Relaxed surfaces of In2TeO6 (P42/mnm)

Miller indices refer to the conventional cell with roughly a = 4.8 Å, c = 9.7 Å. A slab's termination, or an adsorbate's site, needn't be the most stable one. Unless it was free, the lattice is the bulk crystal's, which may come from another functional.

A (100) slab (12 In, 36 O and 6 Te atoms), relaxed in r2SCAN:
54
Lattice="4.8055 0 0 0 9.6313 0 0 0 28.4226" pbc="T T F"
O 1.927 0 6.975
O 1.576 3.43 7.214
O 1.576 6.201 7.214
In 2.34 1.604 8.098
In 2.34 8.027 8.098
Te 2.225 4.816 8.28
O 3.376 3.392 8.974
O 3.376 6.24 8.974
O 3.551 0 9.144
O 0.939 1.494 9.733
O 1.006 4.816 9.694
O 0.939 8.137 9.733
Te 0.006 0 10.567
In 4.723 3.197 10.638
In 4.723 6.434 10.638
O 3.865 1.443 11.479
O 3.865 8.188 11.479
O 3.678 4.816 11.605
O 1.321 0 11.989
O 1.44 3.354 12.139
O 1.44 6.277 12.139
In 2.365 1.592 12.999
Te 2.35 4.816 13.019
In 2.365 8.039 12.999
O 3.278 3.356 13.885
O 3.278 6.275 13.885
O 3.41 0 14.019
O 1.007 4.816 14.404
O 0.875 1.459 14.537
O 0.875 8.172 14.537
Te 4.753 0 15.403
In 4.768 3.224 15.423
In 4.768 6.407 15.423
O 3.843 1.462 16.284
O 3.843 8.17 16.284
O 3.724 4.816 16.434
O 1.275 0 16.818
O 1.462 3.372 16.944
O 1.462 6.259 16.944
In 2.32 1.619 17.785
In 2.32 8.013 17.785
Te 2.409 4.816 17.856
O 3.409 0 18.728
O 3.342 3.321 18.689
O 3.342 6.31 18.689
O 1.148 4.816 19.279
O 0.973 1.424 19.449
O 0.973 8.207 19.449
Te 4.628 0 20.142
In 4.742 3.212 20.325
In 4.742 6.42 20.325
O 3.979 1.385 21.209
O 3.979 8.246 21.209
O 4.33 4.816 21.448

A (110) slab (12 In, 36 O and 6 Te atoms), relaxed in r2SCAN:
54
Lattice="6.796 0 0 0 9.6313 0 0 0 25.006" pbc="T T F"
O 0 0 7.23
O 3.398 3.322 7.826
O 3.398 6.309 7.826
O 1.379 4.816 8.918
O 5.417 4.816 8.918
Te 0 0 9.016
Te 3.398 4.816 8.951
O 1.306 1.511 9.147
O 5.49 1.511 9.147
In 0 3.206 9.148
In 0 6.425 9.148
O 1.306 8.121 9.147
O 5.49 8.121 9.147
In 3.398 1.734 9.248
In 3.398 7.897 9.248
O 3.398 3.473 10.402
O 3.398 6.158 10.402
O 3.398 0 10.536
O 0 0 11.002
O 0 3.35 11.247
O 0 6.281 11.247
Te 3.398 0 12.503
O 2.141 1.463 12.503
O 4.655 1.463 12.503
In 0 1.569 12.503
In 3.398 3.258 12.503
Te 0 4.816 12.503
O 1.911 4.816 12.503
O 4.885 4.816 12.503
In 3.398 6.374 12.503
In 0 8.062 12.503
O 2.141 8.169 12.503
O 4.655 8.169 12.503
O 0 3.35 13.759
O 0 6.281 13.759
O 0 0 14.004
O 3.398 0 14.47
O 3.398 3.473 14.604
O 3.398 6.158 14.604
In 3.398 1.734 15.758
In 3.398 7.897 15.758
O 1.306 1.511 15.859
O 5.49 1.511 15.859
In 0 3.206 15.858
In 0 6.425 15.858
O 1.306 8.121 15.859
O 5.49 8.121 15.859
Te 0 0 15.99
O 1.379 4.816 16.088
Te 3.398 4.816 16.055
O 5.417 4.816 16.088
O 3.398 3.322 17.18
O 3.398 6.309 17.18
O 0 0 17.776

A (101) slab (12 In, 36 O and 6 Te atoms), relaxed in r2SCAN:
54
Lattice="4.8055 0 0 0 10.7636 0 0 0 25.8474" pbc="T T F"
O 1.621 2.153 7.199
O 3.555 4.022 7.163
O 0.781 7.535 7.199
O 3.653 9.404 7.163
In 2.599 0.318 7.513
In 4.609 5.7 7.513
Te 2.44 3.25 8.534
O 1.418 4.908 8.516
Te 4.768 8.632 8.534
O 0.985 10.29 8.516
O 3.56 1.677 8.779
O 3.648 7.058 8.779
O 1.203 2.611 9.909
O 3.42 4.247 9.923
O 1.2 7.993 9.909
O 3.788 9.629 9.923
In 0.079 0.748 10.095
In 2.323 6.129 10.095
In 4.791 3.585 11.449
In 2.417 8.967 11.449
O 1.495 0.153 11.502
O 0.908 5.535 11.502
O 3.745 1.72 11.676
O 3.464 7.102 11.676
O 1.467 2.783 12.804
O 0.935 8.165 12.804
Te 2.403 1.091 12.924
Te 0 6.473 12.924
O 3.87 4.78 13.043
O 3.338 10.162 13.043
O 1.061 0.461 14.171
O 1.342 5.843 14.171
O 3.311 2.029 14.346
O 3.898 7.411 14.346
In 2.388 3.978 14.398
In 0.015 9.36 14.398
In 4.726 1.434 15.752
In 2.482 6.816 15.752
O 1.017 3.316 15.925
O 3.605 4.953 15.939
O 1.386 8.698 15.925
O 3.603 10.335 15.939
O 1.245 0.505 17.068
O 1.158 5.887 17.068
O 3.821 2.656 17.331
Te 0.038 4.314 17.313
O 3.387 8.038 17.331
Te 2.365 9.695 17.313
In 2.206 1.864 18.334
In 0.196 7.245 18.334
O 3.184 0.028 18.648
O 4.024 5.41 18.648
O 1.152 3.541 18.684
O 1.25 8.923 18.684

A (201) slab (20 In, 60 O and 10 Te atoms), relaxed in r2SCAN:
90
Lattice="4.8055 0 0 0 19.8529 0 0 0 27.2761" pbc="T T F"
O 1.711 2.84 7.244
O 1.596 5.63 7.776
O 3.624 19.189 7.937
In 2.566 1.037 7.995
O 1.977 9.027 8.361
O 0.756 17.363 8.363
Te 2.268 4.102 8.558
O 3.526 2.668 8.944
O 0.911 0.519 9.105
O 3.51 13.914 9.073
In 4.606 15.589 9.063
In 2.374 7.248 9.155
Te 4.734 18.69 9.439
O 3.408 5.333 9.531
O 1.453 12.229 9.465
In 2.373 10.333 9.84
O 1.073 3.737 9.934
O 3.617 17.211 9.994
O 1.39 15.07 10.243
In 4.757 1.943 10.505
O 3.603 8.508 10.503
O 3.7 0.097 10.585
Te 2.4 13.397 10.57
O 0.979 6.917 10.755
O 1.154 18.378 10.921
O 3.436 11.812 11.062
In 4.738 5.097 11.224
O 1.015 9.777 11.414
In 2.306 16.554 11.478
O 3.668 3.293 11.748
O 3.388 14.673 11.732
O 1.447 1.712 11.916
Te 0.034 8.194 11.92
O 1.155 13.092 12.062
In 2.35 19.638 12.236
O 3.87 6.57 12.45
In 0.05 11.307 12.601
O 1.425 4.55 12.659
O 3.426 17.884 12.806
O 0.881 16.319 12.984
Te 2.352 2.933 13.124
O 3.91 9.408 13.095
O 1.341 7.845 13.317
In 4.782 14.361 13.338
O 3.299 1.293 13.539
O 0.896 19.161 13.737
In 2.379 6.094 13.938
O 3.744 12.609 13.96
O 1.507 11.046 14.181
Te 4.755 17.521 14.152
O 3.284 4.135 14.292
O 1.023 2.57 14.47
O 3.828 15.904 14.617
In 2.453 9.147 14.675
O 1.468 13.884 14.826
In 4.753 0.816 15.04
O 3.557 7.362 15.214
Te 2.437 12.26 15.357
O 3.85 18.742 15.361
O 0.985 5.781 15.544
O 1.265 17.161 15.528
In 4.709 3.9 15.798
O 3.417 10.677 15.862
In 2.336 15.357 16.052
O 1.033 8.642 16.214
O 3.556 2.076 16.355
O 3.382 13.537 16.521
O 1.298 0.504 16.691
Te 4.802 7.057 16.706
O 1.2 11.946 16.774
In 2.354 18.511 16.772
O 3.793 5.384 17.033
O 1.215 3.243 17.282
O 3.476 16.717 17.342
In 4.776 10.122 17.436
O 1.005 15.121 17.745
Te 2.331 1.764 17.837
O 3.856 8.225 17.811
In 4.776 13.206 18.121
O 3.314 0.082 18.171
In 2.204 4.866 18.213
O 1.107 6.54 18.203
O 1.123 17.787 18.333
Te 4.671 16.353 18.718
O 3.159 3.092 18.913
O 4.38 11.427 18.915
O 1.221 1.265 19.339
In 0.163 19.417 19.281
O 3.999 14.824 19.5
O 4.113 17.615 20.032
